Relaxed crystal structures

FeUO4 (Pna21), relaxed in r2SCAN+U:
{"group": "Pna2_1", "cell": {"a": 5.25, "b": 11.921, "c": 4.888}, "sites": [["Fe", "4a", 0.2455, 0.1921, 0], ["U", "4a", 0.2487, 0.424, 0.4983], ["O", "4a", 0.0818, 0.3137, 0.2555], ["O", "4a", 0.0948, 0.5532, 0.2773], ["O", "4a", 0.0956, 0.0554, 0.2171], ["O", "4a", 0.0982, 0.8118, 0.2553]]}

Fe3SiO5 (P-31m), relaxed in r2SCAN+U:
{"group": "P-31m", "cell": {"a": 5.277, "c": 9.645}, "sites": [["Fe", "6k", 0.6503, 0, 0.133], ["Si", "2e", 0, 0, 0.3346], ["O", "1a", 0, 0, 0], ["O", "2c", "1/3", "2/3", 0], ["O", "6k", 0.2836, 0, 0.2629], ["O", "1b", 0, 0, 0.5]]}

CsFeUO5 (P-3m1), relaxed in r2SCAN+U:
{"group": "P-3m1", "cell": {"a": 6.033, "c": 9.262}, "sites": [["Cs", "2d", "1/3", "2/3", 0.1105], ["Fe", "2c", 0, 0, 0.1956], ["U", "2d", "1/3", "2/3", 0.6262], ["O", "1a", 0, 0, 0], ["O", "3f", 0.5, 0, 0.5], ["O", "6i", 0.1743, 0.8257, 0.7578]]}

CsFeUO5 (P-3m1), relaxed in PBEsol:
{"group": "P-3m1", "cell": {"a": 5.987, "c": 9.209}, "sites": [["Cs", "2d", "1/3", "2/3", 0.1207], ["Fe", "2c", 0, 0, 0.1928], ["U", "2d", "1/3", "2/3", 0.627], ["O", "1a", 0, 0, 0], ["O", "3f", 0.5, 0, 0.5], ["O", "6i", 0.1728, 0.8272, 0.7591]]}

Cs2Fe2U3O13 (R-3m), relaxed in r2SCAN+U:
{"group": "R-3m", "cell": {"a": 6.007, "c": 34.799}, "sites": [["Cs", "6c", 0, 0, 0.3629], ["Fe", "6c", 0, 0, 0.0521], ["U", "6c", 0, 0, 0.2335], ["U", "3b", 0, 0, 0.5], ["O", "3a", 0, 0, 0], ["O", "18h", 0.8254, 0.1746, 0.0645], ["O", "18h", 0.497, 0.503, 0.1325]]}

Cs2Fe4O9 (P-3m1), relaxed in r2SCAN+U:
{"group": "P-3m1", "cell": {"a": 5.951, "c": 8.384}, "sites": [["Cs", "2d", "1/3", "2/3", 0.1185], ["Fe", "2c", 0, 0, 0.2173], ["Fe", "2d", "1/3", "2/3", 0.6572], ["O", "1a", 0, 0, 0], ["O", "6i", 0.1762, 0.8238, 0.7383], ["O", "2d", "1/3", "2/3", 0.466]]}

K2Fe3U2O10 (P1), relaxed in r2SCAN+U:
{"group": "P1", "cell": {"a": 5.47, "b": 5.524, "c": 9.94, "alpha": 73.89, "beta": 74.37, "gamma": 60.54}, "sites": [["K", "1a", 0, 0, 0], ["K", "1a", 0.3053, 0.3097, 0.0867], ["Fe", "1a", 0.1272, 0.1059, 0.64], ["Fe", "1a", 0.5938, 0.6063, 0.2125], ["Fe", "1a", 0.7147, 0.7331, 0.8228], ["U", "1a", 0.446, 0.4551, 0.6509], ["U", "1a", 0.8701, 0.8767, 0.3929], ["O", "1a", 0.0741, 0.7367, 0.7801], ["O", "1a", 0.1595, 0.4957, 0.5302], ["O", "1a", 0.2316, 0.8907, 0.2612], ["O", "1a", 0.3878, 0.0798, 0.7701], ["O", "1a", 0.5013, 0.8193, 0.5275], ["O", "1a", 0.6336, 0.6893, 0.0159], ["O", "1a", 0.6375, 0.2388, 0.254], ["O", "1a", 0.7239, 0.4068, 0.7832], ["O", "1a", 0.8278, 0.1569, 0.5355], ["O", "1a", 0.8847, 0.6458, 0.2515]]}

Rb2Fe3U2O10 (P1), relaxed in r2SCAN+U:
{"group": "P1", "cell": {"a": 5.505, "b": 5.569, "c": 10.041, "alpha": 73.91, "beta": 74.56, "gamma": 60.53}, "sites": [["Rb", "1a", 0, 0, 0], ["Rb", "1a", 0.3053, 0.3107, 0.0818], ["Fe", "1a", 0.1355, 0.1007, 0.6378], ["Fe", "1a", 0.5973, 0.6001, 0.2135], ["Fe", "1a", 0.7216, 0.7276, 0.823], ["U", "1a", 0.4529, 0.4502, 0.6488], ["U", "1a", 0.8733, 0.8705, 0.3972], ["O", "1a", 0.0805, 0.7285, 0.7758], ["O", "1a", 0.1658, 0.4885, 0.5309], ["O", "1a", 0.2346, 0.8735, 0.2636], ["O", "1a", 0.4009, 0.0733, 0.7671], ["O", "1a", 0.5044, 0.8148, 0.5284], ["O", "1a", 0.6451, 0.234, 0.2611], ["O", "1a", 0.6511, 0.674, 0.0163], ["O", "1a", 0.726, 0.4109, 0.7789], ["O", "1a", 0.8346, 0.1519, 0.5366], ["O", "1a", 0.8743, 0.6462, 0.2597]]}

Fr2Fe2U3O13 (R-3m), relaxed in r2SCAN+U:
{"group": "R-3m", "cell": {"a": 6.021, "c": 34.845}, "sites": [["Fr", "6c", 0, 0, 0.3622], ["Fe", "6c", 0, 0, 0.0522], ["U", "6c", 0, 0, 0.2332], ["U", "3b", 0, 0, 0.5], ["O", "3a", 0, 0, 0], ["O", "18h", 0.8257, 0.1743, 0.0651], ["O", "18h", 0.4971, 0.5029, 0.1327]]}

Rb2Fe3U2O10 (P1), relaxed in PBEsol:
{"group": "P1", "cell": {"a": 5.417, "b": 5.425, "c": 9.993, "alpha": 74.13, "beta": 74.94, "gamma": 60.77}, "sites": [["Rb", "1a", 0, 0, 0], ["Rb", "1a", 0.3092, 0.3075, 0.0842], ["Fe", "1a", 0.1474, 0.0709, 0.6417], ["Fe", "1a", 0.6007, 0.5991, 0.2129], ["Fe", "1a", 0.7185, 0.7251, 0.8279], ["U", "1a", 0.4498, 0.4477, 0.6512], ["U", "1a", 0.8779, 0.8637, 0.4006], ["O", "1a", 0.0768, 0.7366, 0.7758], ["O", "1a", 0.1621, 0.4746, 0.5349], ["O", "1a", 0.239, 0.8714, 0.2688], ["O", "1a", 0.3923, 0.0685, 0.7675], ["O", "1a", 0.5043, 0.8191, 0.526], ["O", "1a", 0.6482, 0.2289, 0.2636], ["O", "1a", 0.6484, 0.6771, 0.0198], ["O", "1a", 0.721, 0.4049, 0.7813], ["O", "1a", 0.8389, 0.1436, 0.5386], ["O", "1a", 0.8836, 0.637, 0.2618]]}
